Relaxed structures from a DFT study of these cases:
- the reaction Zr(hfac)* + F* + Hhfac(g) → Zr(hfac)2* + HF(g) at a top Zr atom (originally bonded to already come out onto the surface, 6.4 Å from its site, and has 6 F) on fluorinated monoclinic ZrO2(-111), with 18.0 F per nm²
- the reaction Zr(hfac)2* + 2 F* → Zr vacancy + ZrF2(hfac)2(g) at a top Zr atom (originally bonded to already come out onto the surface, 6.4 Å from its site, and has 6 F) on fluorinated monoclinic ZrO2(-111), with 18.0 F per nm²
- the reaction Zr* + 4 F* → Zr vacancy + ZrF4(g) at a top Zr atom (originally bonded to already come out onto the surface, 6.4 Å from its site, and has 6 F) on fluorinated monoclinic ZrO2(-111), with 18.0 F per nm²
- the reaction Zr* + 4 F* + 2 Hhfac(g) → Zr vacancy + ZrF2(hfac)2(g) + 2 HF(g) at a top Zr atom (originally bonded to already come out onto the surface, 6.4 Å from its site, and has 6 F) on fluorinated monoclinic ZrO2(-111), with 18.0 F per nm²
- a top Zr atom (originally bonded to already come out onto the surface, 6.4 Å from its site, and has 6 F) carrying 1 hfac (the surface has 1 F fewer) on fluorinated monoclinic ZrO2(-111), with 18.0 F per nm²
- a top Zr atom (originally bonded to already come out onto the surface, 6.4 Å from its site, and has 6 F) carrying 2 hfac (the surface has 2 F fewer) on fluorinated monoclinic ZrO2(-111), with 18.0 F per nm²

They can include metastable forms and reference structures, such as a clean host or a free molecule. Learned potentials proposed many of the starting structures, and made any amorphous part.

A slab (C10F58H2O52Zr36), relaxed in r2SCAN+rVV10 with the first 48 atoms held:
158
Lattice="11.9703 0 0 -4.9808 11.1149 0 0 0 30" pbc="T T F"
F 9.416 1.998 6.005
F 3.769 5.708 6.004
F -1.879 9.416 6
F 6.556 1.361 6.582
F 0.907 5.067 6.582
F 7.224 8.771 6.582
F 2.499 2.951 6.812
F 8.819 6.657 6.812
F 3.168 10.36 6.813
F -0.054 2.424 6.918
F 6.268 6.127 6.92
F 0.618 9.832 6.919
F 1.662 0.015 7.116
F 7.983 3.722 7.116
F 2.332 7.427 7.116
F 10.669 0.321 7.457
F 5.018 4.027 7.457
F -0.633 7.733 7.457
Zr 9.733 2.516 7.792
Zr 4.082 6.221 7.793
Zr -1.568 9.925 7.79
O 4.276 0.652 7.855
O -1.375 4.358 7.854
O 4.945 8.062 7.856
Zr 6.382 0.217 8.083
Zr 0.73 3.923 8.081
Zr 7.05 7.628 8.082
Zr 3.832 2.529 8.253
Zr -1.818 6.235 8.253
Zr 4.502 9.94 8.254
F 8.421 0.907 8.529
F 2.77 4.612 8.528
F -2.88 8.319 8.529
Zr 0.496 0.382 8.725
Zr 6.815 4.087 8.724
Zr 1.165 7.793 8.724
F 1.828 2.098 8.913
F 8.149 5.802 8.914
F 2.499 9.507 8.915
O 5.924 2.207 8.965
O 0.273 5.912 8.964
O 6.593 9.617 8.966
O -0.662 2.122 9.224
O 5.658 5.827 9.225
O 0.008 9.533 9.225
O 8.57 3.279 9.473
O 2.92 6.984 9.473
O -2.73 10.69 9.473
O 3.845 2.967 10.191
O -1.81 6.662 10.201
O 4.533 10.392 10.209
O 0.99 3.935 10.507
O 6.678 0.233 10.556
O 7.35 7.647 10.573
O 0.227 0.302 10.823
O 6.558 4.007 10.825
O 0.892 7.713 10.841
Zr 5.552 2.032 11.136
Zr -0.099 5.737 11.153
O 4.909 7.865 11.227
Zr 6.21 9.431 11.156
O 4.255 0.465 11.27
Zr -0.264 2.356 11.284
O -1.404 4.15 11.336
Zr 6.037 6.079 11.358
Zr 0.398 9.775 11.363
Zr 8.618 3.544 11.494
Zr 2.959 7.247 11.535
Zr -2.675 11.016 11.516
O 9.754 1.735 11.639
O 4.095 5.44 11.606
O -1.571 9.167 11.6
Zr 8.459 0.133 11.794
Zr 2.779 3.865 11.778
Zr -2.835 7.569 11.786
O 1.738 1.925 12.075
O 8.105 5.569 12.111
O 2.459 9.302 12.08
O 7.351 1.99 12.344
O 1.671 5.668 12.33
O -3.945 9.434 12.368
O 4.469 2.908 12.647
O -1.184 6.607 12.68
O 5.191 10.244 12.731
F -0.241 2.716 13.37
O 6.098 6.576 13.41
O 0.486 10.146 13.426
O 3.32 7.442 13.627
O 2.72 0.062 13.665
F 8.867 3.691 13.698
O 8.118 0.023 13.923
O 2.452 3.745 13.928
O -3.255 7.479 13.951
F 0.796 7.567 14.073
O 6.467 3.901 14.216
Zr 7.696 5.517 14.196
Zr 2.206 9.196 14.206
O 0.216 0.175 14.265
Zr 1.437 1.825 14.311
F 0.034 5.222 14.519
Zr -3.46 9.562 14.451
O 5.613 1.45 14.595
Zr 7.518 2.016 14.573
Zr 4.536 3.38 14.64
Zr 2.033 5.735 14.706
Zr -1.228 6.97 14.735
Zr 5.288 10.945 14.742
F 6.521 8.895 14.945
O -1.5 8.986 14.917
F 9.658 1.732 14.98
O 4.13 5.358 15.042
Zr 4.919 7.193 15.132
Zr -0.613 10.908 15.092
F 4.091 9.26 15.27
F 3.255 1.815 15.411
F 9.393 5.549 15.441
F 6.749 6.26 15.833
F 2.558 7.45 15.849
F 1.033 9.713 15.807
F 0.621 2.406 15.908
F -2.796 10.715 16.056
F 7.447 0.746 16.336
F 7.618 3.09 16.35
F 1.883 4.896 16.399
F -0.301 6.973 16.418
F 5.118 3.156 16.644
F 5.643 10.824 16.622
F 4.864 0.54 16.936
F 4.945 7.485 17.02
Zr 6.417 1.897 17.832
F -0.922 2.115 18.193
F 1.996 2.245 18.506
F 1.207 8.476 18.466
O 8.397 1.844 18.634
F 7.285 6.449 18.625
O 6.683 3.801 18.777
O 6.494 0.066 18.888
C 9.171 0.884 18.907
O 4.694 2.102 19.058
C 2.465 10.364 19.087
C 3.816 10.665 19.058
C 10.619 1.324 19.168
C 5.842 4.656 19.176
H 4.557 9.904 19.24
F 11.449 0.287 19.291
C 4.004 3.138 19.301
C 4.478 4.443 19.347
C 1.989 8.948 19.436
C 2.527 2.835 19.581
H 3.823 5.257 19.614
C 6.474 5.997 19.579
F 3.013 8.104 19.604
F 1.828 3.94 19.85
F 5.556 6.928 19.842
F 10.651 2.019 20.32
F 2.415 2 20.62
F 1.282 8.98 20.573
F 7.203 5.804 20.69

A slab (C10F58H2O52Zr36), relaxed in r2SCAN+rVV10 with the first 48 atoms held:
158
Lattice="11.9703 0 0 -4.9808 11.1149 0 0 0 30" pbc="T T F"
F 9.416 1.998 6.005
F 3.769 5.708 6.004
F -1.879 9.416 6
F 6.556 1.361 6.582
F 0.907 5.067 6.582
F 7.224 8.771 6.582
F 2.499 2.951 6.812
F 8.819 6.657 6.812
F 3.168 10.36 6.813
F -0.054 2.424 6.918
F 6.268 6.127 6.92
F 0.618 9.832 6.919
F 1.662 0.015 7.116
F 7.983 3.722 7.116
F 2.332 7.427 7.116
F 10.669 0.321 7.457
F 5.018 4.027 7.457
F -0.633 7.733 7.457
Zr 9.733 2.516 7.792
Zr 4.082 6.221 7.793
Zr -1.568 9.925 7.79
O 4.276 0.652 7.855
O -1.375 4.358 7.854
O 4.945 8.062 7.856
Zr 6.382 0.217 8.083
Zr 0.73 3.923 8.081
Zr 7.05 7.628 8.082
Zr 3.832 2.529 8.253
Zr -1.818 6.235 8.253
Zr 4.502 9.94 8.254
F 8.421 0.907 8.529
F 2.77 4.612 8.528
F -2.88 8.319 8.529
Zr 0.496 0.382 8.725
Zr 6.815 4.087 8.724
Zr 1.165 7.793 8.724
F 1.828 2.098 8.913
F 8.149 5.802 8.914
F 2.499 9.507 8.915
O 5.924 2.207 8.965
O 0.273 5.912 8.964
O 6.593 9.617 8.966
O -0.662 2.122 9.224
O 5.658 5.827 9.225
O 0.008 9.533 9.225
O 8.57 3.279 9.473
O 2.92 6.984 9.473
O -2.73 10.69 9.473
O 3.836 2.961 10.201
O -1.813 6.669 10.198
O 4.535 10.401 10.201
O 6.661 0.249 10.536
O 0.978 3.88 10.505
O 7.366 7.637 10.56
O 0.246 0.316 10.822
O 6.562 4.002 10.827
O 0.873 7.727 10.822
Zr 5.544 2.033 11.132
Zr -0.076 5.722 11.13
O 4.939 7.853 11.198
Zr 6.207 9.426 11.151
O 4.236 0.465 11.308
Zr -0.276 2.35 11.285
Zr 0.406 9.773 11.33
O -1.403 4.149 11.351
Zr 6.045 6.072 11.363
Zr 8.617 3.547 11.493
Zr 2.961 7.239 11.54
Zr -2.681 10.976 11.524
O 9.741 1.745 11.606
O 4.125 5.429 11.612
O -1.572 9.164 11.628
Zr 8.46 0.137 11.782
Zr 2.787 3.903 11.806
Zr -2.861 7.572 11.773
O 2.445 9.32 12.014
O 8.107 5.572 12.132
O 1.706 5.674 12.144
O 1.749 1.892 12.166
O 7.351 1.99 12.354
O -3.972 9.432 12.36
O 4.483 2.91 12.66
O -1.201 6.597 12.668
O 5.206 10.282 12.712
F -0.285 2.656 13.386
O 6.059 6.469 13.442
O 0.523 10.204 13.391
O 3.508 7.62 13.548
F 8.874 3.683 13.72
O -2.3 11.107 13.813
O -3.225 7.474 13.947
F 0.775 7.681 13.896
O 3.153 11.113 13.908
O 2.473 3.738 13.964
Zr 2.256 9.143 14.143
Zr 7.712 5.525 14.228
Zr 1.431 1.816 14.259
O 6.486 3.888 14.277
F 0.148 5.162 14.279
O 0.2 0.221 14.406
Zr -3.5 9.495 14.546
O 5.646 1.447 14.605
Zr 7.568 2.006 14.575
Zr 4.569 3.319 14.649
Zr -1.104 6.976 14.628
F 6.388 8.864 14.831
Zr 5.247 10.842 14.767
F 9.68 1.678 14.984
O -1.461 8.95 15.038
Zr -0.493 10.855 15.013
Zr 4.788 7.066 15.127
O 3.995 5.218 15.258
F 3.218 1.736 15.446
F -2.454 5.586 15.402
F 3.965 9.23 15.415
Zr 1.82 5.185 15.513
F 2.495 7.16 15.722
F 0.902 3.084 15.771
F 6.744 6.27 15.844
F 1.09 9.617 15.774
F 0.126 6.47 16.229
F 7.47 0.691 16.311
F 7.648 3.036 16.376
F -3.432 10.086 16.378
F 5.128 3.053 16.677
F 5.586 10.795 16.654
F 4.896 0.437 16.905
F 4.838 7.438 17.009
F 2.119 4.733 17.317
Zr 6.445 1.801 17.827
F -0.882 2.03 18.065
F 1.506 8.305 18.313
O 8.442 1.766 18.604
F 7.251 6.329 18.646
F 1.994 2.07 18.675
O 6.695 3.683 18.81
C 9.23 0.817 18.872
O 1.578 11.07 18.854
C 10.683 1.274 19.085
O 4.728 1.95 19.079
C 2.545 10.273 19.068
C 3.89 10.597 19.052
F 11.521 0.251 19.234
C 5.848 4.519 19.235
H 4.642 9.846 19.232
C 4.038 2.968 19.383
C 4.495 4.278 19.446
C 2.094 8.843 19.389
C 6.465 5.872 19.618
C 2.584 2.632 19.737
H 3.835 5.075 19.748
F 3.116 8.058 19.742
F 5.536 6.79 19.889
F 1.884 3.709 20.092
F 10.736 2.022 20.201
F 1.207 8.853 20.389
F 2.55 1.755 20.746
F 7.217 5.701 20.719

A slab (C10F58H2O52Zr36), relaxed in r2SCAN+rVV10 with the first 48 atoms held:
158
Lattice="11.9703 0 0 -4.9808 11.1149 0 0 0 30" pbc="T T F"
F 9.416 1.998 6.005
F 3.769 5.708 6.004
F -1.879 9.416 6
F 6.556 1.361 6.582
F 0.907 5.067 6.582
F 7.224 8.771 6.582
F 2.499 2.951 6.812
F 8.819 6.657 6.812
F 3.168 10.36 6.813
F -0.054 2.424 6.918
F 6.268 6.127 6.92
F 0.618 9.832 6.919
F 1.662 0.015 7.116
F 7.983 3.722 7.116
F 2.332 7.427 7.116
F 10.669 0.321 7.457
F 5.018 4.027 7.457
F -0.633 7.733 7.457
Zr 9.733 2.516 7.792
Zr 4.082 6.221 7.793
Zr -1.568 9.925 7.79
O 4.276 0.652 7.855
O -1.375 4.358 7.854
O 4.945 8.062 7.856
Zr 6.382 0.217 8.083
Zr 0.73 3.923 8.081
Zr 7.05 7.628 8.082
Zr 3.832 2.529 8.253
Zr -1.818 6.235 8.253
Zr 4.502 9.94 8.254
F 8.421 0.907 8.529
F 2.77 4.612 8.528
F -2.88 8.319 8.529
Zr 0.496 0.382 8.725
Zr 6.815 4.087 8.724
Zr 1.165 7.793 8.724
F 1.828 2.098 8.913
F 8.149 5.802 8.914
F 2.499 9.507 8.915
O 5.924 2.207 8.965
O 0.273 5.912 8.964
O 6.593 9.617 8.966
O -0.662 2.122 9.224
O 5.658 5.827 9.225
O 0.008 9.533 9.225
O 8.57 3.279 9.473
O 2.92 6.984 9.473
O -2.73 10.69 9.473
O 3.845 2.967 10.191
O -1.81 6.662 10.201
O 4.532 10.392 10.209
O 0.99 3.935 10.507
O 6.678 0.233 10.556
O 7.35 7.646 10.573
O 0.227 0.302 10.823
O 6.558 4.007 10.825
O 0.892 7.713 10.841
Zr 5.552 2.032 11.136
Zr -0.099 5.737 11.153
O 4.909 7.864 11.227
Zr 6.21 9.431 11.156
O 4.255 0.465 11.27
Zr -0.265 2.356 11.284
O -1.404 4.15 11.336
Zr 6.037 6.079 11.358
Zr 0.398 9.775 11.363
Zr 8.618 3.543 11.494
Zr 2.959 7.247 11.535
Zr -2.675 11.016 11.516
O 9.754 1.735 11.639
O 4.095 5.44 11.606
O -1.572 9.167 11.6
Zr 8.459 0.133 11.794
Zr 2.779 3.865 11.778
Zr -2.835 7.568 11.786
O 1.738 1.925 12.075
O 8.105 5.569 12.111
O 2.459 9.302 12.08
O 7.35 1.99 12.344
O 1.671 5.668 12.33
O -3.945 9.433 12.368
O 4.469 2.908 12.647
O -1.184 6.607 12.68
O 5.191 10.244 12.731
F -0.242 2.714 13.37
O 6.098 6.575 13.41
O 0.485 10.146 13.426
O 3.32 7.442 13.627
O 2.72 0.061 13.664
F 8.866 3.691 13.699
O 8.118 0.023 13.922
O 2.452 3.745 13.928
O -3.255 7.479 13.951
F 0.796 7.566 14.072
O 6.467 3.901 14.216
Zr 7.696 5.517 14.196
Zr 2.206 9.196 14.207
O 0.217 0.174 14.267
Zr 1.437 1.825 14.311
F 0.035 5.221 14.518
Zr -3.46 9.561 14.451
O 5.612 1.45 14.595
Zr 7.518 2.016 14.574
Zr 4.537 3.38 14.64
Zr 2.033 5.735 14.706
Zr -1.228 6.969 14.735
Zr 5.288 10.945 14.742
F 6.521 8.895 14.944
O -1.5 8.985 14.916
F 9.658 1.731 14.98
O 4.13 5.357 15.042
Zr 4.919 7.192 15.132
Zr -0.614 10.907 15.091
F 4.091 9.26 15.27
F 3.255 1.815 15.411
F 9.393 5.548 15.441
F 6.75 6.26 15.833
F 2.557 7.45 15.849
F 1.033 9.712 15.807
F 0.62 2.406 15.908
F -2.792 10.715 16.056
F 7.447 0.744 16.336
F 7.617 3.088 16.351
F 1.883 4.894 16.399
F -0.299 6.971 16.417
F 5.117 3.155 16.644
F 5.644 10.824 16.622
F 4.863 0.54 16.936
F 4.945 7.486 17.019
Zr 6.415 1.895 17.833
F -0.925 2.113 18.202
F 2 2.22 18.504
F 1.165 8.488 18.474
O 8.394 1.839 18.636
F 7.285 6.444 18.63
O 6.679 3.798 18.779
O 6.49 0.061 18.885
C 9.167 0.877 18.905
C 3.812 10.658 19.048
O 4.691 2.099 19.058
C 2.46 10.357 19.076
C 10.615 1.316 19.172
C 5.837 4.653 19.175
H 4.552 9.894 19.224
F 11.445 0.278 19.291
C 3.999 3.135 19.296
C 4.472 4.44 19.343
C 1.983 8.94 19.421
F 3.005 8.086 19.544
C 2.521 2.831 19.571
H 3.816 5.253 19.607
C 6.468 5.994 19.581
F 1.817 3.937 19.816
F 5.548 6.926 19.837
F 10.644 2.004 20.328
F 2.406 2.013 20.624
F 1.316 8.964 20.583
F 7.19 5.802 20.696

A slab (C10F58H2O52Zr36), relaxed in r2SCAN+rVV10 with the first 48 atoms held:
158
Lattice="11.9703 0 0 -4.9808 11.1149 0 0 0 30" pbc="T T F"
F 9.416 1.998 6.005
F 3.769 5.708 6.004
F -1.879 9.416 6
F 6.556 1.361 6.582
F 0.907 5.067 6.582
F 7.224 8.771 6.582
F 2.499 2.951 6.812
F 8.819 6.657 6.812
F 3.168 10.36 6.813
F -0.054 2.424 6.918
F 6.268 6.127 6.92
F 0.618 9.832 6.919
F 1.662 0.015 7.116
F 7.983 3.722 7.116
F 2.332 7.427 7.116
F 10.669 0.321 7.457
F 5.018 4.027 7.457
F -0.633 7.733 7.457
Zr 9.733 2.516 7.792
Zr 4.082 6.221 7.793
Zr -1.568 9.925 7.79
O 4.276 0.652 7.855
O -1.375 4.358 7.854
O 4.945 8.062 7.856
Zr 6.382 0.217 8.083
Zr 0.73 3.923 8.081
Zr 7.05 7.628 8.082
Zr 3.832 2.529 8.253
Zr -1.818 6.235 8.253
Zr 4.502 9.94 8.254
F 8.421 0.907 8.529
F 2.77 4.612 8.528
F -2.88 8.319 8.529
Zr 0.496 0.382 8.725
Zr 6.815 4.087 8.724
Zr 1.165 7.793 8.724
F 1.828 2.098 8.913
F 8.149 5.802 8.914
F 2.499 9.507 8.915
O 5.924 2.207 8.965
O 0.273 5.912 8.964
O 6.593 9.617 8.966
O -0.662 2.122 9.224
O 5.658 5.827 9.225
O 0.008 9.533 9.225
O 8.57 3.279 9.473
O 2.92 6.984 9.473
O -2.73 10.69 9.473
O 3.838 2.968 10.197
O -1.818 6.655 10.197
O 4.534 10.39 10.212
O 6.669 0.247 10.545
O 0.972 3.882 10.493
O 7.368 7.65 10.575
O 0.244 0.308 10.826
O 6.56 4 10.827
O 0.872 7.726 10.826
Zr 5.547 2.031 11.128
Zr -0.072 5.716 11.119
O 4.936 7.858 11.206
Zr 6.205 9.429 11.158
O 4.24 0.465 11.274
Zr -0.283 2.35 11.282
O -1.402 4.142 11.369
Zr 6.04 6.073 11.364
Zr 0.397 9.774 11.353
Zr 8.614 3.54 11.497
Zr -2.671 10.989 11.514
O 9.733 1.736 11.596
O 4.125 5.432 11.621
Zr 2.955 7.243 11.55
O -1.585 9.157 11.604
Zr 8.453 0.131 11.791
Zr 2.784 3.902 11.798
Zr -2.856 7.564 11.775
O 2.434 9.324 12.032
O 1.734 1.912 12.149
O 8.097 5.566 12.131
O 1.704 5.67 12.139
O 7.347 1.983 12.359
O -3.962 9.438 12.402
O 4.477 2.899 12.652
O -1.201 6.58 12.657
O 5.229 10.285 12.737
F -0.307 2.581 13.4
O 6.051 6.479 13.447
O 0.476 10.177 13.415
O 3.487 7.627 13.56
O 2.703 0.009 13.691
F 8.87 3.673 13.721
O -3.237 7.462 13.94
F 0.789 7.634 13.918
O 3.147 11.105 13.915
O 2.467 3.736 13.953
Zr 1.444 1.803 14.249
Zr 7.701 5.519 14.227
Zr 2.214 9.154 14.161
O 6.482 3.875 14.26
F 0.139 5.118 14.27
O 0.236 0.186 14.476
Zr -3.456 9.521 14.49
O 5.63 1.421 14.624
Zr 7.546 1.984 14.579
Zr 4.571 3.314 14.635
Zr -1.106 6.925 14.613
Zr 5.254 10.835 14.786
F 6.477 8.876 14.913
F 9.673 1.658 15.006
O -1.451 8.887 14.955
Zr 4.772 7.056 15.127
Zr -0.585 10.849 15.096
O 3.988 5.213 15.25
F 3.239 1.757 15.409
F -2.476 5.57 15.412
F 3.977 9.229 15.409
Zr 1.818 5.174 15.506
F 0.911 3.06 15.763
F 6.724 6.237 15.848
F 2.499 7.149 15.751
F 1.044 9.627 15.8
F -2.703 10.599 16.11
F 0.124 6.431 16.225
F 7.469 0.691 16.333
F 7.642 3.04 16.368
F 5.126 3.073 16.674
F 5.623 10.771 16.673
F 4.897 0.473 16.947
F 4.85 7.447 17.006
F 2.127 4.708 17.305
Zr 6.443 1.832 17.831
F -0.876 2.046 18.047
F 1.499 8.346 18.349
O 8.444 1.804 18.609
F 7.275 6.372 18.631
F 2.001 2.104 18.714
O 6.703 3.728 18.793
C 9.232 0.857 18.88
O 1.581 11.108 18.881
C 10.686 1.315 19.084
O 4.737 2 19.096
C 2.549 10.313 19.091
C 3.894 10.638 19.066
C 5.86 4.568 19.218
H 4.647 9.887 19.246
F 11.523 0.293 19.255
C 4.049 3.022 19.39
C 4.506 4.333 19.434
C 2.101 8.882 19.416
C 6.482 5.919 19.601
H 3.849 5.133 19.731
C 2.597 2.69 19.758
F 3.128 8.097 19.755
F 5.558 6.842 19.868
F 1.896 3.773 20.096
F 10.743 2.087 20.183
F 1.228 8.892 20.428
F 7.23 5.744 20.704
F 2.571 1.834 20.787
